Relaxed point defects in La2HfTe4Se (Pnma)

Each is one defect in a periodic cell, named by the atoms that it adds and removes. Nearby atoms may have rearranged, and its site needn't be the most stable one. Unless it was free, the lattice is the bulk crystal's, which may come from another functional.

Hf in place of one Te atom (Hf9La16Se8Te31, charge -2, atomic moments summing to 1.2 μB), loosely relaxed in r2SCAN+rVV10:
64
Lattice="0 9.0623 -8.2117 0 9.0623 8.2117 12.6126 0 0" pbc="T T T"
La 2.317 9.073 -7.671
Hf 6.081 9.66 -6.517
Te 11.784 9.364 -5.587
Se 2.652 6.819 -5.404
Te 2.398 11.325 -5.239
Hf 0.094 6.746 -4.766
Te 6.189 7.131 -4.773
La 8.747 9.062 -4.532
Te 6.328 11.25 -3.905
La 4.156 4.576 -3.632
La 4.125 13.598 -3.583
La 3.986 9.083 -3.506
Hf 12.566 11.326 -3.43
Te 10.314 6.706 -2.925
Se 10.005 11.358 -2.775
Te 1.017 4.818 -2.671
Te 0.863 8.723 -2.589
Te 0.965 13.908 -2.634
Te 7.144 4.991 -1.561
Te 7.188 13.835 -1.554
Te 7.201 8.755 -1.477
Se 3.595 2.255 -1.346
Se 3.676 11.355 -1.289
Te 3.925 6.797 -1.119
Te 3.971 15.87 -1.092
Hf 6.118 2.434 -0.717
Hf 6.226 11.301 -0.638
La 10.234 4.473 -0.476
La 10.383 9.055 -0.521
La 10.38 13.571 -0.498
Te 12.601 2.252 -0.447
Te 0.078 11.336 -0.431
Te 12.578 15.857 0.441
La 2.178 4.518 0.466
Te 12.508 6.762 0.454
La 2.2 9.047 0.527
La 2.26 13.618 0.513
Hf 6.438 15.814 0.618
Hf 6.359 6.815 0.674
Te 8.662 11.309 1.136
Te 8.557 2.258 1.213
Se 8.927 6.791 1.317
Se 9.01 15.657 1.278
Te 5.287 4.242 1.442
Te 5.355 9.385 1.48
Te 5.417 13.257 1.513
Te 11.711 4.188 2.644
Te 11.713 9.369 2.628
Te 11.671 13.242 2.658
Se 2.631 6.784 2.799
Te 2.348 11.335 2.979
Hf 0.08 6.786 3.461
La 8.58 4.533 3.627
La 8.573 9.077 3.574
La 8.48 13.695 3.568
Te 6.281 6.821 3.71
Te 6.401 11.316 4.523
La 4.096 9.098 4.635
Hf 12.52 11.314 4.792
Te 10.248 6.824 5.271
Se 9.944 11.279 5.417
Te 0.969 8.738 5.578
Te 7.04 8.835 6.998
La 10.265 9.037 7.779

Hf in place of one Te atom (Hf9La16Se8Te31, charge +3, atomic moments summing to 0.5 μB), loosely relaxed in r2SCAN+rVV10:
64
Lattice="0 9.0623 -8.2117 0 9.0623 8.2117 12.6126 0 0" pbc="T T T"
La 2.084 8.947 -7.627
Hf 5.419 10.286 -6.659
Te 11.802 9.328 -5.602
Se 2.602 6.771 -5.385
Te 2.58 11.264 -5.315
Te 6.011 7.651 -5.203
Hf 0.059 6.683 -4.738
La 8.776 9.088 -4.525
Te 6.349 11.279 -3.962
La 4.107 4.684 -3.669
La 4.109 13.627 -3.542
La 3.938 9.143 -3.363
Hf 12.544 11.274 -3.441
Te 10.269 6.702 -2.977
Se 10.009 11.319 -2.796
Te 1.016 4.778 -2.607
Te 0.822 8.679 -2.565
Te 0.944 13.848 -2.646
Te 7.109 5.171 -1.789
Te 7.215 13.751 -1.6
Te 7.177 8.78 -1.534
Se 3.684 11.379 -1.229
Te 3.9 6.802 -1.083
Te 3.911 15.815 -1.043
Hf 6.421 2.588 -0.881
Se 3.872 1.937 -0.828
Hf 6.219 11.274 -0.568
La 10.334 4.475 -0.518
La 10.445 9.017 -0.507
La 10.401 13.527 -0.526
Te 0.017 2.244 -0.441
Te 0.078 11.299 -0.43
Hf 6.472 15.638 0.437
La 2.2 4.491 0.527
Te 12.535 6.715 0.454
Te 12.494 15.747 0.453
Hf 6.37 6.885 0.61
La 2.172 9.023 0.622
La 2.201 13.555 0.567
Te 8.526 2.163 1.15
Te 8.686 11.274 1.097
Se 8.929 6.755 1.23
Se 8.981 15.708 1.247
Te 5.432 4.252 1.387
Te 5.388 9.394 1.524
Te 5.461 13.258 1.596
Te 11.723 4.125 2.625
Te 11.747 9.34 2.625
Te 11.7 13.172 2.656
Se 2.645 6.751 2.832
Te 2.4 11.312 3.082
La 8.552 4.561 3.539
Hf 0.07 6.732 3.464
La 8.578 9.074 3.521
La 8.553 13.567 3.495
Te 6.276 6.837 3.713
Te 6.337 11.315 4.467
La 4.08 9.042 4.74
Hf 12.553 11.271 4.794
Te 10.209 6.789 5.227
Se 9.927 11.282 5.411
Te 0.891 8.679 5.62
Te 6.956 8.866 7.132
La 10.376 8.993 7.699

Hf in place of one Te atom (Hf9La16Se8Te31, charge +5, atomic moments summing to 0.7 μB), loosely relaxed in r2SCAN+rVV10:
64
Lattice="0 9.0623 -8.2117 0 9.0623 8.2117 12.6126 0 0" pbc="T T T"
La 2.031 8.866 -7.62
Hf 5.311 10.824 -6.455
Te 5.71 8.148 -5.713
Te 11.77 9.329 -5.572
Se 2.598 6.713 -5.315
Te 2.611 11.208 -5.294
Hf 0.04 6.685 -4.692
La 8.698 9.055 -4.565
Te 6.34 11.385 -3.832
La 4.048 4.586 -3.618
La 4.049 13.669 -3.469
Hf 12.507 11.262 -3.415
La 3.959 9.112 -3.195
Te 10.222 6.712 -2.974
Se 9.986 11.281 -2.805
Te 0.938 4.752 -2.56
Te 0.84 8.688 -2.56
Te 0.918 13.827 -2.609
Te 7.064 5.111 -1.816
Te 7.111 8.799 -1.615
Te 7.304 13.776 -1.613
Se 3.691 11.407 -1.185
Te 3.887 6.767 -1.071
Hf 6.484 2.447 -0.962
Te 3.939 15.836 -1.037
Se 3.958 1.785 -0.755
La 10.39 4.471 -0.553
La 10.435 9.005 -0.503
Hf 6.239 11.333 -0.538
La 10.425 13.49 -0.496
Te 0.047 2.186 -0.421
Te 0.084 11.278 -0.408
Hf 6.593 15.671 0.293
Te 12.523 6.728 0.479
Te 12.472 15.727 0.497
La 2.133 4.498 0.56
Hf 6.424 6.974 0.552
La 2.217 13.542 0.614
La 2.154 9.009 0.657
Te 8.487 2.165 1.135
Te 8.686 11.236 1.113
Te 5.453 4.407 1.23
Se 8.95 6.742 1.202
Se 8.937 15.755 1.4
Te 5.382 9.412 1.512
Te 5.534 13.406 1.622
Te 11.769 4.094 2.614
Te 11.725 9.31 2.66
Te 11.728 13.161 2.671
Se 2.653 6.706 2.846
Te 2.405 11.28 3.124
La 8.629 4.556 3.538
Hf 0.074 6.717 3.487
La 8.601 13.462 3.536
Te 6.26 6.738 3.625
La 8.546 9.005 3.583
Te 6.29 11.296 4.419
La 4.109 8.964 4.706
Hf 12.554 11.23 4.803
Te 10.264 6.74 5.227
Se 9.938 11.28 5.43
Te 0.915 8.651 5.639
Te 7.214 8.743 6.728
La 10.397 8.973 7.675

Hf in place of one Te atom (Hf9La16Se8Te31, charge -1, atomic moments summing to 0.7 μB), relaxed in r2SCAN+rVV10:
64
Lattice="0 9.0623 -8.2117 0 9.0623 8.2117 12.6126 0 0" pbc="T T T"
La 2.335 9.091 -7.649
Hf 6.102 9.64 -6.536
Te 11.786 9.371 -5.584
Se 2.649 6.805 -5.406
Te 2.391 11.345 -5.226
Hf 0.091 6.753 -4.761
Te 6.204 7.157 -4.783
La 8.763 9.065 -4.5
Te 6.322 11.235 -3.933
La 4.141 4.582 -3.64
La 4.123 13.6 -3.587
La 3.97 9.071 -3.525
Hf 12.572 11.335 -3.43
Te 10.306 6.689 -2.935
Se 10.009 11.376 -2.766
Te 1.003 4.832 -2.657
Te 0.839 8.719 -2.583
Te 0.95 13.921 -2.625
Te 7.146 4.994 -1.587
Te 7.194 13.813 -1.552
Te 7.203 8.74 -1.492
Se 3.587 2.265 -1.351
Se 3.681 11.356 -1.3
Te 3.918 6.796 -1.117
Te 3.962 15.872 -1.079
Hf 6.103 2.433 -0.732
Hf 6.225 11.282 -0.642
La 10.26 4.489 -0.48
La 10.397 9.06 -0.537
La 10.399 13.569 -0.49
Te 12.611 2.263 -0.435
Te 0.089 11.336 -0.431
La 2.164 4.528 0.476
Te 12.508 6.767 0.454
La 2.197 9.044 0.521
La 2.249 13.617 0.516
Te 12.581 15.861 0.454
Hf 6.425 15.766 0.623
Hf 6.355 6.823 0.664
Te 8.656 11.299 1.125
Te 8.576 2.257 1.204
Se 8.921 6.803 1.304
Se 9.013 15.665 1.267
Te 5.282 4.253 1.429
Te 5.356 9.386 1.479
Te 5.412 13.219 1.524
Te 11.704 4.195 2.647
Te 11.722 9.38 2.627
Te 11.674 13.241 2.665
Se 2.629 6.787 2.8
Te 2.348 11.332 2.981
Hf 0.072 6.793 3.465
La 8.575 4.525 3.63
La 8.575 9.084 3.577
La 8.493 13.67 3.556
Te 6.273 6.827 3.711
Te 6.383 11.302 4.518
La 4.062 9.086 4.617
Hf 12.532 11.321 4.794
Te 10.237 6.824 5.267
Se 9.948 11.288 5.429
Te 0.94 8.737 5.593
Te 7.073 8.837 7.072
La 10.329 9.032 7.771

Hf in place of one La atom (Hf9La15Se8Te32, charge +1), relaxed in r2SCAN+rVV10:
64
Lattice="0 9.0623 -8.2117 0 9.0623 8.2117 12.6126 0 0" pbc="T T T"
Te 5 9.323 -6.871
Te 11.544 9.411 -5.48
Te 2.24 11.205 -5.361
Se 2.685 6.634 -5.272
Hf 0.122 6.873 -4.719
Te 6.274 6.871 -4.586
La 8.583 9.073 -4.441
La 4.004 9.046 -3.672
Te 6.335 11.313 -3.712
La 4.001 13.524 -3.677
La 4.087 4.538 -3.596
Hf 12.518 11.321 -3.441
Te 10.299 6.758 -2.917
Se 9.964 11.399 -2.729
Te 0.874 4.831 -2.563
Te 0.916 8.755 -2.601
Te 0.889 13.917 -2.611
Te 7.208 4.848 -1.474
Te 7.225 13.931 -1.465
Se 3.649 2.146 -1.375
Te 7.244 8.731 -1.437
Se 3.662 11.33 -1.324
Te 3.956 6.798 -1.141
Te 3.927 15.943 -1.146
Hf 6.239 2.249 -0.652
Hf 6.233 11.331 -0.688
La 10.387 4.478 -0.477
La 10.437 13.635 -0.49
Te 0.18 2.1 -0.41
La 10.382 9.08 -0.446
Te 0.075 11.336 -0.43
Hf 2.393 0.121 -0.058
La 2.184 4.547 0.505
Te 12.53 6.805 0.461
La 2.246 9.062 0.486
Te 0.25 16.209 0.513
La 2.227 13.648 0.557
Hf 6.363 6.775 0.666
Hf 6.378 15.861 0.655
Te 8.668 11.367 1.145
Te 8.566 2.229 1.192
Se 8.937 6.761 1.324
Se 8.967 15.879 1.308
Te 5.306 4.177 1.427
Te 5.417 9.389 1.46
Te 5.39 13.273 1.454
Te 11.679 4.197 2.619
Te 11.739 13.377 2.586
Te 11.704 9.384 2.67
Se 2.634 6.757 2.782
Te 2.364 11.339 2.965
Hf 0.072 6.769 3.442
La 8.532 9.049 3.605
La 8.56 13.632 3.606
La 8.557 4.543 3.659
Te 6.237 6.737 3.657
La 4.156 9.059 4.506
Te 6.405 11.347 4.549
Hf 12.568 11.34 4.767
Te 10.305 6.844 5.274
Se 10.013 11.341 5.435
Te 1.056 8.767 5.515
Te 7.215 8.737 6.745
La 10.328 9.073 7.812
